Relaxed structures from a DFT study of a single Cu adatom at an A step (with a square microfacet), with Co in every second site of its edge, of Cu(111)

They can include metastable forms and reference structures, such as a clean host or a free molecule. Learned potentials proposed many of the starting structures, and made any amorphous part.

A clean slab (Co2Cu78, net moment 4 μB), relaxed in r2SCAN+rVV10 with the first 40 atoms held:
80
Lattice="10.0709 0 0 0 10.3808 0 0 0 23.7" pbc="T T F"
Cu 0 1.221 2
Cu 2.518 1.221 2
Cu 5.035 1.221 2
Cu 7.553 1.221 2
Cu 1.259 9.465 2.432
Cu 3.777 9.465 2.432
Cu 6.294 9.465 2.432
Cu 8.812 9.465 2.432
Cu 0 7.328 2.864
Cu 2.518 7.328 2.864
Cu 5.035 7.328 2.864
Cu 7.553 7.328 2.864
Cu 1.259 5.19 3.295
Cu 3.777 5.19 3.295
Cu 6.294 5.19 3.295
Cu 8.812 5.19 3.295
Cu 0 3.053 3.727
Cu 2.518 3.053 3.727
Cu 5.035 3.053 3.727
Cu 7.553 3.053 3.727
Cu 1.259 0.916 4.159
Cu 3.777 0.916 4.159
Cu 6.294 0.916 4.159
Cu 8.812 0.916 4.159
Cu 0 9.16 4.591
Cu 2.518 9.16 4.591
Cu 5.035 9.16 4.591
Cu 7.553 9.16 4.591
Cu 1.259 7.022 5.022
Cu 3.777 7.022 5.022
Cu 6.294 7.022 5.022
Cu 8.812 7.022 5.022
Cu 0 4.885 5.454
Cu 2.518 4.885 5.454
Cu 5.035 4.885 5.454
Cu 7.553 4.885 5.454
Cu 1.259 2.748 5.886
Cu 3.777 2.748 5.886
Cu 6.294 2.748 5.886
Cu 8.812 2.748 5.886
Cu 0.001 0.598 6.312
Cu 2.516 0.598 6.312
Cu 5.037 0.598 6.312
Cu 7.552 0.598 6.312
Cu 3.777 8.849 6.749
Cu 8.812 8.849 6.749
Cu 1.259 8.851 6.753
Cu 6.294 8.851 6.753
Cu 0 6.706 7.165
Cu 2.517 6.706 7.165
Cu 5.036 6.706 7.165
Cu 7.553 6.706 7.165
Cu 1.259 4.566 7.591
Cu 3.777 4.563 7.596
Cu 6.294 4.566 7.591
Cu 8.812 4.563 7.596
Cu 2.521 2.402 8.015
Cu 5.032 2.402 8.015
Cu 7.556 2.402 8.015
Cu 10.068 2.402 8.015
Cu 1.259 0.266 8.525
Cu 3.777 0.258 8.512
Cu 6.294 0.266 8.525
Cu 8.812 0.258 8.512
Cu 0 8.519 8.893
Cu 2.518 8.519 8.893
Cu 5.036 8.519 8.893
Cu 7.553 8.519 8.893
Cu 1.259 6.403 9.307
Cu 3.777 6.404 9.303
Cu 6.294 6.403 9.307
Cu 8.812 6.404 9.303
Cu 2.519 4.296 9.739
Cu 5.034 4.296 9.739
Cu 7.554 4.296 9.739
Cu 10.07 4.296 9.739
Cu 1.259 2.202 10.089
Co 3.777 2.167 10.117
Cu 6.294 2.202 10.089
Co 8.812 2.167 10.117

A clean slab (Co2Cu78, net moment 3.3 μB), relaxed in PBEsol with the first 40 atoms held:
80
Lattice="10.08 0 0 0 10.3902 0 0 0 23.7213" pbc="T T F"
Cu 0 1.222 2.002
Cu 2.52 1.222 2.002
Cu 5.04 1.222 2.002
Cu 7.56 1.222 2.002
Cu 1.26 9.473 2.434
Cu 3.78 9.473 2.434
Cu 6.3 9.473 2.434
Cu 8.82 9.473 2.434
Cu 0 7.334 2.866
Cu 2.52 7.334 2.866
Cu 5.04 7.334 2.866
Cu 7.56 7.334 2.866
Cu 1.26 5.195 3.298
Cu 3.78 5.195 3.298
Cu 6.3 5.195 3.298
Cu 8.82 5.195 3.298
Cu 0 3.056 3.731
Cu 2.52 3.056 3.731
Cu 5.04 3.056 3.731
Cu 7.56 3.056 3.731
Cu 1.26 0.917 4.163
Cu 3.78 0.917 4.163
Cu 6.3 0.917 4.163
Cu 8.82 0.917 4.163
Cu 0 9.168 4.595
Cu 2.52 9.168 4.595
Cu 5.04 9.168 4.595
Cu 7.56 9.168 4.595
Cu 1.26 7.029 5.027
Cu 3.78 7.029 5.027
Cu 6.3 7.029 5.027
Cu 8.82 7.029 5.027
Cu 0 4.889 5.459
Cu 2.52 4.889 5.459
Cu 5.04 4.889 5.459
Cu 7.56 4.889 5.459
Cu 1.26 2.75 5.891
Cu 3.78 2.75 5.891
Cu 6.3 2.75 5.891
Cu 8.82 2.75 5.891
Cu 0.001 0.598 6.319
Cu 2.519 0.598 6.319
Cu 5.041 0.598 6.319
Cu 7.559 0.598 6.319
Cu 1.26 8.862 6.758
Cu 3.78 8.859 6.757
Cu 6.3 8.862 6.758
Cu 8.82 8.859 6.757
Cu 0 6.712 7.17
Cu 2.52 6.712 7.17
Cu 5.04 6.712 7.17
Cu 7.56 6.712 7.17
Cu 1.26 4.571 7.599
Cu 3.78 4.567 7.605
Cu 6.3 4.571 7.599
Cu 8.82 4.567 7.605
Cu 0.003 2.408 8.012
Cu 2.517 2.408 8.012
Cu 5.043 2.408 8.012
Cu 7.557 2.408 8.012
Cu 1.26 0.27 8.539
Cu 3.78 0.276 8.529
Cu 6.3 0.27 8.539
Cu 8.82 0.276 8.529
Cu 2.523 8.532 8.895
Cu 5.037 8.532 8.895
Cu 7.563 8.532 8.895
Cu 10.077 8.532 8.895
Cu 1.26 6.415 9.307
Cu 3.78 6.41 9.31
Cu 6.3 6.415 9.307
Cu 8.82 6.41 9.31
Cu 2.521 4.302 9.747
Cu 5.039 4.302 9.747
Cu 7.561 4.302 9.747
Cu 10.079 4.302 9.747
Co 3.78 2.222 10.039
Co 8.82 2.222 10.039
Cu 1.26 2.221 10.094
Cu 6.3 2.221 10.094

A clean slab (Co2Cu78), relaxed in PBEsol with the first 40 atoms held:
80
Lattice="10.08 0 0 0 10.3902 0 0 0 23.7213" pbc="T T F"
Cu 0 1.222 2.002
Cu 2.52 1.222 2.002
Cu 5.04 1.222 2.002
Cu 7.56 1.222 2.002
Cu 1.26 9.473 2.434
Cu 3.78 9.473 2.434
Cu 6.3 9.473 2.434
Cu 8.82 9.473 2.434
Cu 0 7.334 2.866
Cu 2.52 7.334 2.866
Cu 5.04 7.334 2.866
Cu 7.56 7.334 2.866
Cu 1.26 5.195 3.298
Cu 3.78 5.195 3.298
Cu 6.3 5.195 3.298
Cu 8.82 5.195 3.298
Cu 0 3.056 3.731
Cu 2.52 3.056 3.731
Cu 5.04 3.056 3.731
Cu 7.56 3.056 3.731
Cu 1.26 0.917 4.163
Cu 3.78 0.917 4.163
Cu 6.3 0.917 4.163
Cu 8.82 0.917 4.163
Cu 0 9.168 4.595
Cu 2.52 9.168 4.595
Cu 5.04 9.168 4.595
Cu 7.56 9.168 4.595
Cu 1.26 7.029 5.027
Cu 3.78 7.029 5.027
Cu 6.3 7.029 5.027
Cu 8.82 7.029 5.027
Cu 0 4.889 5.459
Cu 2.52 4.889 5.459
Cu 5.04 4.889 5.459
Cu 7.56 4.889 5.459
Cu 1.26 2.75 5.891
Cu 3.78 2.75 5.891
Cu 6.3 2.75 5.891
Cu 8.82 2.75 5.891
Cu 0.001 0.599 6.32
Cu 2.519 0.599 6.32
Cu 5.041 0.599 6.32
Cu 7.559 0.599 6.32
Cu 1.26 8.861 6.758
Cu 3.78 8.859 6.757
Cu 6.3 8.861 6.758
Cu 8.82 8.859 6.757
Cu 0 6.711 7.17
Cu 2.52 6.711 7.17
Cu 5.04 6.711 7.17
Cu 7.56 6.711 7.17
Cu 1.26 4.57 7.598
Cu 3.78 4.568 7.605
Cu 6.3 4.57 7.598
Cu 8.82 4.568 7.605
Cu 0.003 2.408 8.012
Cu 2.517 2.408 8.012
Cu 5.043 2.408 8.012
Cu 7.557 2.408 8.012
Cu 1.26 0.27 8.54
Cu 3.78 0.276 8.531
Cu 6.3 0.27 8.54
Cu 8.82 0.276 8.531
Cu 2.523 8.532 8.895
Cu 5.037 8.532 8.895
Cu 7.563 8.532 8.895
Cu 10.077 8.532 8.895
Cu 1.26 6.414 9.306
Cu 3.78 6.41 9.31
Cu 6.3 6.414 9.306
Cu 8.82 6.41 9.31
Cu 2.521 4.301 9.747
Cu 5.039 4.301 9.747
Cu 7.561 4.301 9.747
Cu 10.079 4.301 9.747
Co 3.78 2.223 10.034
Co 8.82 2.223 10.034
Cu 1.26 2.219 10.097
Cu 6.3 2.219 10.097

A clean slab (Co2Cu78, net moment 3.6 μB), relaxed in RPBE with the first 40 atoms held:
80
Lattice="10.3891 0 0 0 10.7089 0 0 0 24.4489" pbc="T T F"
Cu 0 1.26 2.063
Cu 2.597 1.26 2.063
Cu 5.194 1.26 2.063
Cu 7.792 1.26 2.063
Cu 1.299 9.764 2.509
Cu 3.896 9.764 2.509
Cu 6.493 9.764 2.509
Cu 9.091 9.764 2.509
Cu 0 7.559 2.954
Cu 2.597 7.559 2.954
Cu 5.194 7.559 2.954
Cu 7.792 7.559 2.954
Cu 1.299 5.354 3.4
Cu 3.896 5.354 3.4
Cu 6.493 5.354 3.4
Cu 9.091 5.354 3.4
Cu 0 3.15 3.845
Cu 2.597 3.15 3.845
Cu 5.194 3.15 3.845
Cu 7.792 3.15 3.845
Cu 1.299 0.945 4.29
Cu 3.896 0.945 4.29
Cu 6.493 0.945 4.29
Cu 9.091 0.945 4.29
Cu 0 9.449 4.736
Cu 2.597 9.449 4.736
Cu 5.194 9.449 4.736
Cu 7.792 9.449 4.736
Cu 1.299 7.244 5.181
Cu 3.896 7.244 5.181
Cu 6.493 7.244 5.181
Cu 9.091 7.244 5.181
Cu 0 5.04 5.627
Cu 2.597 5.04 5.627
Cu 5.194 5.04 5.627
Cu 7.792 5.04 5.627
Cu 1.299 2.835 6.072
Cu 3.896 2.835 6.072
Cu 6.493 2.835 6.072
Cu 9.091 2.835 6.072
Cu 0.001 0.616 6.506
Cu 2.596 0.616 6.506
Cu 5.196 0.616 6.506
Cu 7.791 0.616 6.506
Cu 1.299 9.131 6.96
Cu 3.896 9.131 6.959
Cu 6.493 9.131 6.96
Cu 9.091 9.131 6.959
Cu -0.001 6.914 7.385
Cu 2.598 6.914 7.385
Cu 5.194 6.914 7.385
Cu 7.792 6.914 7.385
Cu 1.299 4.707 7.828
Cu 3.896 4.702 7.836
Cu 6.493 4.707 7.828
Cu 9.091 4.702 7.836
Cu 0.001 2.472 8.262
Cu 2.596 2.472 8.262
Cu 5.196 2.472 8.262
Cu 7.791 2.472 8.262
Cu 1.299 0.272 8.79
Cu 3.896 0.275 8.787
Cu 6.493 0.272 8.79
Cu 9.091 0.275 8.787
Cu 2.599 8.786 9.161
Cu 5.193 8.786 9.161
Cu 7.793 8.786 9.161
Cu 10.388 8.786 9.161
Cu 1.299 6.604 9.59
Cu 3.896 6.603 9.59
Cu 6.493 6.604 9.59
Cu 9.091 6.603 9.59
Cu 0 4.43 10.049
Cu 2.597 4.43 10.049
Cu 5.195 4.43 10.049
Cu 7.792 4.43 10.049
Cu 1.299 2.279 10.409
Co 3.896 2.279 10.364
Cu 6.493 2.279 10.409
Co 9.091 2.279 10.364

A clean slab (Co2Cu78), relaxed in RPBE with the first 40 atoms held:
80
Lattice="10.3891 0 0 0 10.7089 0 0 0 24.4489" pbc="T T F"
Cu 0 1.26 2.063
Cu 2.597 1.26 2.063
Cu 5.194 1.26 2.063
Cu 7.792 1.26 2.063
Cu 1.298 9.764 2.509
Cu 3.896 9.764 2.509
Cu 6.493 9.764 2.509
Cu 9.09 9.764 2.509
Cu 0 7.559 2.954
Cu 2.597 7.559 2.954
Cu 5.194 7.559 2.954
Cu 7.792 7.559 2.954
Cu 1.298 5.354 3.4
Cu 3.896 5.354 3.4
Cu 6.493 5.354 3.4
Cu 9.09 5.354 3.4
Cu 0 3.15 3.845
Cu 2.597 3.15 3.845
Cu 5.194 3.15 3.845
Cu 7.792 3.15 3.845
Cu 1.298 0.945 4.29
Cu 3.896 0.945 4.29
Cu 6.493 0.945 4.29
Cu 9.09 0.945 4.29
Cu 0 9.449 4.736
Cu 2.597 9.449 4.736
Cu 5.194 9.449 4.736
Cu 7.792 9.449 4.736
Cu 1.298 7.244 5.181
Cu 3.896 7.244 5.181
Cu 6.493 7.244 5.181
Cu 9.09 7.244 5.181
Cu 0 5.04 5.627
Cu 2.597 5.04 5.627
Cu 5.194 5.04 5.627
Cu 7.792 5.04 5.627
Cu 1.298 2.835 6.072
Cu 3.896 2.835 6.072
Cu 6.493 2.835 6.072
Cu 9.09 2.835 6.072
Cu 0 0.618 6.508
Cu 2.597 0.618 6.508
Cu 5.195 0.618 6.508
Cu 7.791 0.618 6.508
Cu 1.298 9.134 6.96
Cu 3.896 9.128 6.956
Cu 6.493 9.134 6.96
Cu 9.09 9.129 6.956
Cu -0.001 6.915 7.384
Cu 2.598 6.915 7.384
Cu 5.194 6.915 7.384
Cu 7.792 6.915 7.384
Cu 1.298 4.71 7.827
Cu 3.896 4.704 7.838
Cu 6.493 4.71 7.827
Cu 9.09 4.705 7.837
Cu 0.004 2.476 8.262
Cu 2.593 2.476 8.262
Cu 5.199 2.476 8.262
Cu 7.787 2.476 8.262
Cu 1.298 0.275 8.794
Cu 3.896 0.275 8.779
Cu 6.493 0.275 8.794
Cu 9.09 0.276 8.779
Cu 2.6 8.789 9.159
Cu 5.192 8.789 9.159
Cu 7.794 8.789 9.159
Cu 10.386 8.789 9.159
Cu 1.298 6.609 9.587
Cu 3.896 6.605 9.592
Cu 6.493 6.609 9.587
Cu 9.09 6.605 9.592
Cu 0.002 4.438 10.049
Cu 2.595 4.438 10.049
Cu 5.196 4.438 10.049
Cu 7.79 4.438 10.049
Co 3.896 2.302 10.346
Co 9.09 2.302 10.346
Cu 1.298 2.285 10.42
Cu 6.493 2.285 10.42
